Relaxed structures from a DFT study of the gas-phase reaction SiCl3(CH2CH2CH3) + Si(OH)(CH3)(OSiH3)2 → Si(CH3)(OSiH3)2(OSiCl2(CH2CH2CH3)) + HCl; second reactant: a molecular model of a silanol beside a methyl, surface modeled: a low-k organosilicate

They can include metastable forms and fragments. Learned potentials proposed many of the starting structures.

A free molecule (4 C, 2 Cl, 16 H, 3 O and 4 Si atoms, singlet), relaxed in ωB97X-D3(BJ):
29
pbc="F F F"
C -1.577 3.937 1.117
H -2.667 3.789 1.192
H -1.392 4.695 0.34
H -1.23 4.348 2.079
C -0.865 2.623 0.794
H 0.218 2.804 0.69
H -1.203 2.249 -0.187
C -1.101 1.542 1.858
H -0.752 1.882 2.848
H -2.179 1.328 1.965
Si -0.267 -0.055 1.48
Cl -0.641 -1.423 2.95
Cl 1.774 0.201 1.41
O -0.739 -0.645 0.05
Si -0.122 -1.772 -0.984
C -1.506 -2.583 -1.883
H -2.165 -3.111 -1.178
H -1.118 -3.315 -2.608
H -2.105 -1.839 -2.429
O 0.714 -2.858 -0.114
Si 2.229 -3.254 0.378
H 2.322 -3.121 1.851
H 3.231 -2.373 -0.274
H 2.49 -4.664 -0.008
O 0.877 -1.019 -2.022
Si 1.748 0.349 -2.262
H 1.841 0.578 -3.726
H 1.072 1.508 -1.627
H 3.112 0.199 -1.7
